Relaxed point defects in TmVO4 (I41/amd)

Each is one defect in a periodic cell, named by the atoms that it adds and removes. Nearby atoms may have rearranged, and its site needn't be the most stable one. Unless it was free, the lattice is the bulk crystal's, which may come from another functional.

Tm in place of one V atom (O48Tm13V11, charge -2), loosely relaxed in r2SCAN:
72
Lattice="7.0225 -7.0225 0 3.5113 -3.5113 9.3201 -3.5113 -10.5338 3.1067" pbc="T T T"
Tm -0.015 -1.722 0.738
V 3.515 -5.26 0.772
O 0.004 -3.964 1.27
O 3.549 -6.581 1.859
O 3.541 -3.942 1.863
O 3.609 -10.936 1.963
Tm 3.531 -8.772 2.348
V -0.005 -5.294 2.324
O -1.266 -8.769 2.752
O 1.344 -8.778 2.796
O 5.722 -8.749 2.784
O 1.33 -1.733 2.806
O -1.312 -12.347 3.435
O 1.308 -12.234 3.431
O 1.322 -5.303 3.38
O 5.731 -12.291 3.454
Tm 3.524 -12.336 3.849
V 0.015 -8.787 3.877
V 7.032 -8.789 3.889
Tm 3.557 -5.281 3.917
O 3.56 -17.236 3.998
O 3.492 -14.38 4.016
O 3.522 -7.488 4.309
O 3.553 -10.102 4.388
O -0.024 -10.107 4.961
O 7.017 -10.118 4.971
O -0.029 -7.475 4.978
O 7.01 -7.506 5.012
Tm 3.52 -15.817 5.433
Tm 0.005 -12.292 5.436
Tm 7.018 -12.307 5.417
V 3.539 -8.773 5.442
O 2.16 -5.37 5.8
O 2.19 -12.324 5.901
O 4.829 -12.323 5.908
O 4.819 -5.384 6.063
O 2.206 -8.774 6.493
O 4.836 -8.745 6.572
O 2.091 -15.76 6.86
O 4.942 -15.837 6.868
V 3.506 -12.287 6.993
Tm -0.036 -8.763 7.026
Tm 7.022 -8.77 6.993
V 3.42 -5.346 6.983
O -0.053 -13.6 7.443
O 7.028 -13.571 7.441
O 0.059 -10.979 7.436
O 7.016 -10.96 7.437
O 3.373 -3.946 7.896
O 3.517 -13.561 8.128
O 3.508 -10.952 8.061
O 3.417 -6.599 8.172
V -0.002 -12.286 8.534
V 7.002 -12.269 8.543
Tm 3.502 -8.766 8.543
Tm 3.509 -15.798 8.552
O 1.333 -8.693 8.916
O 5.691 -8.782 9.023
O 8.302 -8.783 8.96
O 5.701 -15.665 9.183
O 5.69 -19.263 9.605
O 1.324 -12.323 9.615
O 5.693 -12.275 9.647
O 8.304 -12.288 9.645
V 7.098 -15.709 10.102
Tm 3.504 -12.289 10.093
O 3.483 -10.104 10.515
O 3.55 -17.127 10.58
O 3.465 -14.468 10.587
O 7.124 -17.107 11.024
Tm 7.027 -19.31 11.644
V 3.507 -15.8 11.657

Tm in place of one V atom (O48Tm13V11, charge -1, atomic moments summing to 1 μB), loosely relaxed in r2SCAN:
72
Lattice="7.0225 -7.0225 0 3.5113 -3.5113 9.3201 -3.5113 -10.5338 3.1067" pbc="T T T"
V 3.526 -5.27 0.764
Tm -0.021 -1.643 0.768
O 0.02 -3.939 1.265
O 3.573 -3.942 1.842
O 3.571 -10.946 1.932
O 3.524 -6.579 1.864
Tm 3.53 -8.755 2.331
V 0.011 -5.268 2.327
O -1.303 -8.766 2.784
O 1.328 -8.761 2.798
O 5.712 -8.769 2.779
O 1.325 -1.695 2.827
O 5.723 -12.282 3.44
O 1.299 -12.19 3.429
O 1.333 -5.295 3.398
O -1.324 -12.318 3.453
O 3.335 -14.341 3.915
Tm 3.509 -12.23 3.853
V 0 -8.786 3.876
V 7.014 -8.778 3.894
Tm 3.635 -5.27 3.88
O 3.561 -17.12 4.125
O 3.549 -7.464 4.32
O 3.559 -10.071 4.368
O -0.026 -10.095 4.978
O 7.014 -10.119 4.96
O -0.119 -7.492 5.006
O 6.956 -7.52 5.047
Tm 3.751 -15.595 5.439
Tm -0.007 -12.299 5.435
Tm 7.017 -12.298 5.41
V 3.566 -8.752 5.44
O 2.147 -5.364 5.833
O 4.806 -12.412 5.875
O 2.196 -12.314 5.886
O 4.776 -5.347 5.986
O 2.238 -8.76 6.504
O 4.846 -8.761 6.575
O 2.208 -15.761 6.74
O 4.99 -16.004 6.997
V 3.502 -12.301 6.992
Tm 0.091 -8.788 7.009
Tm 7.027 -8.789 6.992
V 3.414 -5.348 6.987
O -0.028 -13.607 7.424
O 7.026 -13.608 7.448
O 0.111 -10.987 7.44
O 6.98 -10.993 7.416
O 3.392 -3.985 7.983
O 3.512 -13.601 8.091
O 3.52 -10.971 8.069
O 3.435 -6.611 8.145
V 0.017 -12.302 8.526
V 6.995 -12.291 8.536
Tm 3.424 -15.843 8.591
Tm 3.522 -8.771 8.564
O 8.29 -8.841 8.924
O 1.326 -8.724 8.941
O 5.696 -8.783 9.026
O 5.677 -15.692 9.138
O 5.697 -19.289 9.583
O 1.326 -12.357 9.627
O 5.687 -12.3 9.642
O 8.301 -12.275 9.637
V 7.067 -15.737 10.095
Tm 3.504 -12.283 10.095
O 3.491 -10.091 10.528
O 3.521 -17.128 10.604
O 3.435 -14.47 10.578
O 7.095 -17.121 11.05
Tm 6.983 -19.378 11.615
V 3.49 -15.788 11.668

V in place of one O atom (O47Tm12V13, charge +1, atomic moments summing to 1.7 μB), loosely relaxed in r2SCAN:
72
Lattice="7.0225 -7.0225 0 3.5113 -3.5113 9.3201 -3.5113 -10.5338 3.1067" pbc="T T T"
Tm 0.132 -1.929 0.708
V 3.377 -5.177 0.806
O 0.015 -4.012 1.208
V 5.34 -6.741 1.5
O 3.629 -10.929 1.872
O 3.375 -6.616 1.955
O 3.423 -3.905 1.962
V 0.007 -5.318 2.332
Tm 3.365 -8.813 2.4
O 5.673 -8.486 2.678
O -1.353 -8.842 2.778
O 1.241 -8.797 2.785
O 1.277 -1.762 2.759
O -1.248 -12.311 3.449
O 5.713 -12.331 3.405
O 1.362 -12.263 3.451
O 1.287 -5.28 3.472
V 6.973 -8.709 3.84
Tm 3.544 -12.295 3.878
V -0.064 -8.781 3.898
Tm 3.464 -5.255 3.911
O 3.655 -14.484 4.213
O 3.501 -10.094 4.323
O 3.42 -7.463 4.377
O 6.885 -10.07 4.866
O -0.036 -10.089 4.986
O -0.066 -7.468 5.013
O 7.049 -7.473 5.015
Tm 7.031 -12.286 5.43
V 3.466 -8.79 5.443
V 3.576 -15.648 5.459
Tm 0.008 -12.277 5.475
O 2.209 -12.323 5.891
O 4.838 -12.343 5.889
O 4.855 -5.26 5.852
O 2.219 -5.176 5.948
O 2.055 -16.016 6.236
O 4.805 -8.761 6.495
O 4.812 -15.909 6.633
O 2.173 -8.834 6.554
Tm 6.973 -8.797 6.942
V 3.52 -12.34 6.986
Tm -0.014 -8.763 7.011
V 3.568 -5.226 6.999
O -0.046 -10.961 7.448
O 6.953 -10.979 7.38
O -0.015 -13.586 7.469
O 7.165 -13.572 7.51
O 3.48 -13.668 8.072
O 3.534 -11.031 8.088
O 3.542 -6.585 8.06
O 3.633 -3.958 8.172
V -0.038 -12.269 8.547
V 7.064 -12.224 8.544
Tm 3.539 -8.83 8.503
Tm 3.582 -15.836 8.611
O 5.724 -8.824 8.844
O 5.75 -15.707 9.011
O 1.355 -8.799 8.998
O 8.492 -8.948 9.283
O 1.302 -12.254 9.613
O 5.739 -12.33 9.63
O 8.411 -11.954 9.641
O 5.679 -19.334 9.675
V 7.074 -15.749 10.09
Tm 3.501 -12.326 10.085
O 3.61 -17.151 10.597
O 3.556 -14.517 10.555
O 3.552 -10.139 10.557
O 6.992 -17.072 11.16
Tm 7.018 -19.239 11.571
V 3.58 -15.814 11.669

V in place of one O atom (O47Tm12V13, charge +3, atomic moments summing to 1.8 μB), loosely relaxed in r2SCAN:
72
Lattice="7.0225 -7.0225 0 3.5113 -3.5113 9.3201 -3.5113 -10.5338 3.1067" pbc="T T T"
O 5.006 -5.507 0.126
Tm 0.172 -1.97 0.676
V 3.38 -5.217 0.813
O 0.014 -4.025 1.195
V 5.307 -6.816 1.552
O 3.642 -10.95 1.885
O 3.342 -6.605 1.904
O 3.374 -3.922 1.881
V 0.008 -5.326 2.33
Tm 3.307 -8.887 2.416
O 5.668 -8.426 2.644
O -1.376 -8.839 2.798
O 1.216 -8.794 2.779
O 1.282 -1.757 2.753
O 5.506 -5.548 3.016
O 5.721 -12.331 3.409
O -1.228 -12.313 3.461
O 1.376 -12.267 3.466
O 1.297 -5.284 3.465
V 6.985 -8.695 3.821
Tm 3.56 -12.295 3.897
V -0.078 -8.766 3.909
Tm 3.431 -5.241 3.964
O 3.647 -14.523 4.238
O 3.488 -10.095 4.335
O 3.421 -7.469 4.339
O 6.88 -10.045 4.847
O -0.054 -10.069 5.004
O -0.073 -7.457 5.023
O 7.054 -7.448 4.973
Tm 7.026 -12.284 5.426
V 3.458 -8.779 5.44
V 3.585 -15.683 5.455
Tm 0.036 -12.237 5.466
O 4.855 -5.255 5.831
O 2.222 -12.339 5.893
O 4.847 -12.349 5.89
O 2.226 -5.154 5.954
O 4.792 -8.756 6.504
O 4.79 -15.892 6.628
O 2.171 -8.819 6.555
Tm 6.95 -8.772 6.862
V 3.531 -12.344 6.991
Tm -0.003 -8.747 7.02
V 3.582 -5.216 6.996
O -0.014 -13.577 7.425
O 6.938 -10.936 7.402
O 7.194 -13.54 7.52
O -0.057 -10.958 7.452
O 3.551 -6.585 8.041
O 3.485 -13.678 8.072
O 3.549 -11.033 8.094
O 3.647 -3.964 8.192
V -0.051 -12.277 8.533
V 7.074 -12.195 8.542
Tm 3.503 -8.841 8.505
Tm 3.601 -15.81 8.663
O 5.756 -8.727 8.883
O 5.762 -15.706 9.01
O 1.35 -8.811 8.997
O 1.289 -12.264 9.602
O 5.76 -12.323 9.632
O 5.674 -19.348 9.688
O 8.434 -11.889 9.655
V 7.077 -15.768 10.098
Tm 3.497 -12.33 10.078
O 3.634 -17.162 10.601
O 3.563 -14.523 10.574
O 3.56 -10.145 10.557
O 6.989 -17.084 11.181
Tm 7.057 -19.239 11.53
V 3.599 -15.825 11.683

V in place of one O atom (O47Tm12V13, charge +5, atomic moments summing to 1.8 μB), loosely relaxed in r2SCAN:
72
Lattice="7.0225 -7.0225 0 3.5113 -3.5113 9.3201 -3.5113 -10.5338 3.1067" pbc="T T T"
O 5.06 -5.593 0.125
Tm 0.255 -2.055 0.618
V 3.434 -5.222 0.772
O 0.127 -4.077 1.178
V 5.218 -7.013 1.482
O 3.588 -10.873 1.902
O 3.392 -6.643 1.875
O 3.468 -3.958 1.87
V 0.063 -5.382 2.312
Tm 2.905 -8.88 2.501
O 5.727 -8.499 2.533
O 0.699 -8.867 2.743
O 1.33 -1.688 2.712
O 5.734 -5.771 2.844
O 5.772 -12.348 3.385
O 1.416 -12.221 3.418
O 1.361 -5.362 3.442
O -1.159 -12.312 3.455
V 7.021 -8.7 3.769
Tm 3.6 -12.158 3.897
O -2.193 -9.296 3.878
Tm 3.507 -5.247 3.928
V -0.379 -8.897 4.091
O 3.326 -7.455 4.291
O 3.284 -10.026 4.354
O 3.385 -14.273 4.583
O 6.951 -10.043 4.805
O 7.069 -7.428 4.89
O -0.187 -7.509 5.01
O 0.126 -10.058 5.171
V 3.788 -15.688 5.314
Tm 0.089 -12.282 5.448
Tm 7.077 -12.261 5.393
V 3.421 -8.715 5.457
O 4.897 -12.236 5.832
O 4.89 -5.26 5.757
O 2.239 -12.192 5.872
O 2.274 -5.151 5.919
O 4.805 -8.756 6.44
O 4.817 -15.631 6.64
O 2.188 -8.702 6.629
Tm 6.952 -8.752 6.79
V 3.571 -12.29 6.911
V 3.63 -5.212 6.954
Tm 0.061 -8.731 7.15
O 0.066 -13.577 7.401
O 6.959 -10.918 7.391
O 7.168 -13.516 7.472
O -0.017 -10.96 7.512
O 3.49 -13.632 7.997
O 3.586 -10.997 8.036
O 3.628 -6.593 7.989
O 3.692 -3.967 8.154
V 0.012 -12.299 8.533
V 7.072 -12.19 8.51
Tm 3.535 -8.828 8.512
Tm 3.616 -15.779 8.629
O 5.816 -8.693 8.852
O 5.794 -15.753 9.067
O 1.376 -8.752 9.077
O 8.512 -11.927 9.521
O 5.695 -19.36 9.641
O 5.768 -12.287 9.648
O 1.299 -12.265 9.719
Tm 3.522 -12.337 9.866
V 7.099 -15.747 10.174
O 3.543 -14.511 10.517
O 3.569 -10.192 10.525
O 3.678 -17.158 10.567
O 7.082 -17.061 11.294
Tm 6.965 -19.231 11.458
V 3.64 -15.81 11.638

V in place of one O atom (O47Tm12V13, charge +7), loosely relaxed in r2SCAN:
72
Lattice="7.0225 -7.0225 0 3.5113 -3.5113 9.3201 -3.5113 -10.5338 3.1067" pbc="T T T"
Tm 0.363 -2.009 0.591
V 3.381 -5.161 0.822
O -0.046 -3.999 1.214
V 5.228 -7.119 1.317
O 3.624 -10.955 1.943
O 3.435 -3.922 1.916
O 3.605 -6.6 1.955
V -0.052 -5.317 2.323
Tm 3.118 -8.969 2.555
O 1.019 -8.691 2.716
O 5.436 -8.295 2.671
O 1.182 -1.708 2.77
O 5.696 -12.353 3.441
O -1.708 -8.83 3.419
O 1.26 -5.3 3.447
O 1.418 -12.212 3.466
O -1.12 -12.251 3.551
V 6.886 -8.639 3.815
Tm 3.544 -12.243 3.965
V -0.035 -8.73 4.043
Tm 3.301 -5.228 4.032
O 3.289 -7.47 4.347
O 3.363 -10.077 4.42
O 3.406 -17.194 4.496
O 3.289 -14.528 4.646
O 6.82 -9.974 4.843
O 7.006 -7.376 4.928
V 4.361 -15.696 5.006
O 0.085 -10.019 5.102
O -0.191 -7.449 5.139
Tm 6.999 -12.206 5.397
Tm 0.057 -12.225 5.51
V 3.404 -8.737 5.508
O 4.838 -5.283 5.705
O 4.844 -12.358 5.881
O 2.203 -12.264 5.922
O 2.205 -5.167 5.979
O 4.762 -8.729 6.527
O 4.728 -15.791 6.635
O 2.136 -8.739 6.641
Tm 6.903 -8.688 6.834
V 3.624 -5.244 6.948
V 3.529 -12.314 6.979
Tm 0.018 -8.771 7.194
O -0.023 -13.579 7.425
O 6.885 -10.893 7.405
O 7.07 -13.519 7.507
O -0.103 -10.973 7.475
O 3.638 -6.599 8.006
O 3.487 -13.624 8.091
O 3.588 -10.999 8.076
O 3.744 -3.986 8.113
V -0.06 -12.291 8.54
V 6.993 -12.182 8.485
Tm 3.445 -8.828 8.544
Tm 3.597 -15.727 8.702
O 5.728 -8.637 8.968
O 5.752 -15.759 9.103
O 1.309 -8.841 9.092
O 8.445 -9.108 9.428
O 8.565 -11.891 9.489
O 5.636 -19.364 9.666
O 1.252 -12.25 9.68
O 5.802 -12.24 9.694
Tm 3.494 -12.283 9.945
V 7.053 -15.823 10.217
O 3.622 -17.113 10.627
O 3.546 -14.445 10.604
O 3.492 -10.133 10.552
Tm 6.945 -19.291 11.434
O 6.999 -17.122 11.35
V 3.648 -15.762 11.693

V in place of one O atom (O47Tm12V13, charge +2, atomic moments summing to 2.7 μB), loosely relaxed in r2SCAN:
72
Lattice="7.0225 -7.0225 0 3.5113 -3.5113 9.3201 -3.5113 -10.5338 3.1067" pbc="T T T"
Tm 0.142 -1.943 0.694
V 3.409 -5.217 0.809
O 0.01 -4.02 1.201
V 5.355 -6.801 1.555
O 3.629 -10.952 1.882
O 3.377 -6.611 1.917
O 3.381 -3.924 1.898
V 0.008 -5.323 2.329
Tm 3.339 -8.867 2.4
O 5.667 -8.474 2.677
O -1.36 -8.844 2.782
O 1.233 -8.797 2.782
O 1.281 -1.767 2.75
O -1.244 -12.31 3.445
O 5.717 -12.33 3.405
O 1.365 -12.27 3.455
O 1.294 -5.287 3.465
V 6.984 -8.706 3.832
Tm 3.549 -12.3 3.884
V -0.067 -8.776 3.901
Tm 3.446 -5.244 3.949
O 3.653 -14.504 4.217
O 3.492 -10.096 4.33
O 3.423 -7.467 4.351
O 6.89 -10.059 4.865
O -0.04 -10.08 4.995
O -0.065 -7.462 5.011
O 7.061 -7.462 4.995
Tm 7.024 -12.285 5.43
V 3.465 -8.783 5.438
V 3.566 -15.633 5.482
Tm 0.018 -12.256 5.461
O 2.212 -12.329 5.889
O 4.839 -12.34 5.886
O 4.847 -5.256 5.852
O 2.217 -5.163 5.948
O 2.036 -16.004 6.234
O 4.797 -8.759 6.505
O 4.809 -15.888 6.625
O 2.176 -8.822 6.552
Tm 6.962 -8.782 6.892
V 3.523 -12.336 6.986
Tm -0.008 -8.752 7.011
V 3.565 -5.222 7.002
O -0.015 -13.579 7.438
O 6.943 -10.95 7.399
O 7.174 -13.554 7.508
O -0.053 -10.96 7.45
O 3.483 -13.667 8.069
O 3.542 -11.026 8.09
O 3.539 -6.586 8.053
O 3.631 -3.959 8.181
V -0.045 -12.274 8.539
V 7.066 -12.21 8.544
Tm 3.519 -8.832 8.51
Tm 3.582 -15.821 8.624
O 5.755 -8.752 8.886
O 5.751 -15.71 9.007
O 1.35 -8.806 8.992
O 8.497 -8.966 9.373
O 1.296 -12.262 9.603
O 5.748 -12.327 9.637
O 8.412 -11.944 9.65
O 5.68 -19.344 9.687
V 7.072 -15.765 10.088
Tm 3.503 -12.33 10.079
O 3.618 -17.157 10.592
O 3.557 -14.522 10.558
O 3.555 -10.144 10.556
O 6.988 -17.086 11.161
Tm 7.05 -19.243 11.554
V 3.585 -15.821 11.67

V in place of one O atom (O47Tm12V13, charge +4, atomic moments summing to 1 μB), loosely relaxed in r2SCAN:
72
Lattice="7.0225 -7.0225 0 3.5113 -3.5113 9.3201 -3.5113 -10.5338 3.1067" pbc="T T T"
Tm 0.235 -2.03 0.631
V 3.408 -5.228 0.786
O 0.094 -4.059 1.19
V 5.272 -6.936 1.533
O 3.601 -10.871 1.901
O 3.365 -6.618 1.889
O 3.437 -3.94 1.868
V 0.051 -5.373 2.314
Tm 2.981 -8.854 2.492
O 5.698 -8.486 2.573
O 0.776 -8.848 2.73
O 1.319 -1.708 2.727
O 5.668 -5.671 2.897
O 5.759 -12.362 3.385
O 1.402 -12.213 3.402
O 1.346 -5.345 3.446
O -1.176 -12.3 3.454
O -2.059 -9.227 3.782
V 7.006 -8.708 3.781
Tm 3.581 -12.2 3.886
Tm 3.517 -5.242 3.913
V -0.315 -8.881 4.08
O 3.328 -7.453 4.311
O 3.374 -14.341 4.441
O 3.316 -10.038 4.352
O 6.932 -10.055 4.814
O 7.056 -7.454 4.922
O -0.144 -7.501 5.038
O 0.151 -10.07 5.159
V 3.767 -15.732 5.271
Tm 7.078 -12.274 5.401
Tm 0.074 -12.277 5.454
V 3.424 -8.727 5.46
O 4.889 -12.269 5.827
O 4.888 -5.268 5.765
O 2.238 -12.236 5.864
O 2.272 -5.148 5.922
O 4.806 -8.755 6.45
O 4.823 -15.786 6.617
O 2.187 -8.723 6.626
Tm 6.958 -8.762 6.828
V 3.568 -12.304 6.91
V 3.628 -5.214 6.959
Tm 0.03 -8.737 7.122
O 0.076 -13.574 7.419
O 6.96 -10.932 7.383
O 7.197 -13.522 7.503
O -0.001 -10.964 7.526
O 3.506 -13.643 7.995
O 3.58 -11.007 8.033
O 3.615 -6.589 8.007
O 3.695 -3.96 8.141
V 7.102 -12.182 8.528
Tm 3.526 -8.825 8.512
Tm 3.614 -15.801 8.59
V 0.023 -12.298 8.557
O 5.78 -8.715 8.864
O 5.781 -15.726 9.053
O 1.369 -8.752 9.061
O 8.502 -9.063 9.392
O 8.526 -11.893 9.543
O 5.7 -19.359 9.654
O 1.308 -12.259 9.741
O 5.785 -12.286 9.651
Tm 3.537 -12.339 9.884
V 7.089 -15.729 10.154
O 3.53 -14.511 10.504
O 3.56 -10.181 10.522
O 3.661 -17.157 10.567
O 7.064 -17.055 11.248
Tm 6.961 -19.219 11.523
V 3.619 -15.803 11.63

V in place of one O atom (O47Tm12V13, charge +6, atomic moments summing to 0.9 μB), loosely relaxed in r2SCAN:
72
Lattice="7.0225 -7.0225 0 3.5113 -3.5113 9.3201 -3.5113 -10.5338 3.1067" pbc="T T T"
Tm 0.303 -1.99 0.648
V 3.393 -5.172 0.826
V 5.186 -7.095 1.206
O -0.049 -4.012 1.217
O 3.598 -10.962 1.945
O 3.458 -3.93 1.932
O 3.565 -6.593 1.97
V -0.056 -5.322 2.332
Tm 3.19 -8.938 2.557
O 5.504 -8.393 2.6
O 1.048 -8.769 2.728
O 1.219 -1.733 2.783
O 5.687 -12.363 3.446
O -1.159 -12.287 3.532
O 1.386 -12.208 3.475
O -1.704 -8.632 3.472
O 1.256 -5.267 3.453
V 6.878 -8.64 3.782
Tm 3.523 -12.258 3.967
Tm 3.305 -5.239 4.022
V -0.009 -8.704 4.056
O 3.402 -10.082 4.418
O 3.305 -7.474 4.382
O 3.427 -17.174 4.496
O 3.224 -14.508 4.682
O 6.803 -9.97 4.833
O 6.974 -7.369 4.905
V 4.293 -15.7 5.008
O -0.006 -10.012 5.11
O 0.087 -7.416 5.13
Tm 6.999 -12.185 5.395
Tm 0.033 -12.232 5.502
V 3.418 -8.753 5.522
O 4.834 -5.293 5.721
O 4.836 -12.392 5.88
O 2.192 -12.226 5.932
O 2.206 -5.145 5.985
O 4.768 -8.722 6.55
O 4.759 -15.73 6.625
O 2.152 -8.794 6.656
Tm 6.914 -8.691 6.819
V 3.522 -12.319 6.98
V 3.618 -5.244 6.965
Tm 0.026 -8.769 7.182
O 0.004 -13.585 7.434
O 6.847 -10.895 7.383
O 7.035 -13.527 7.5
O -0.081 -10.974 7.485
O 3.607 -6.594 8.03
O 3.46 -13.629 8.093
O 3.612 -11.01 8.085
O 3.758 -3.978 8.122
V -0.038 -12.295 8.544
V 6.96 -12.184 8.47
Tm 3.461 -8.829 8.555
Tm 3.597 -15.744 8.684
O 5.725 -8.661 8.976
O 5.748 -15.763 9.095
O 1.311 -8.837 9.1
O 8.528 -11.921 9.418
O 8.448 -9.067 9.358
O 5.653 -19.364 9.661
O 1.27 -12.248 9.693
O 5.792 -12.249 9.703
Tm 3.516 -12.298 9.958
V 7.045 -15.823 10.214
O 3.623 -17.116 10.612
O 3.516 -14.46 10.598
O 3.499 -10.149 10.573
O 6.984 -17.122 11.349
Tm 6.955 -19.297 11.453
V 3.619 -15.773 11.691
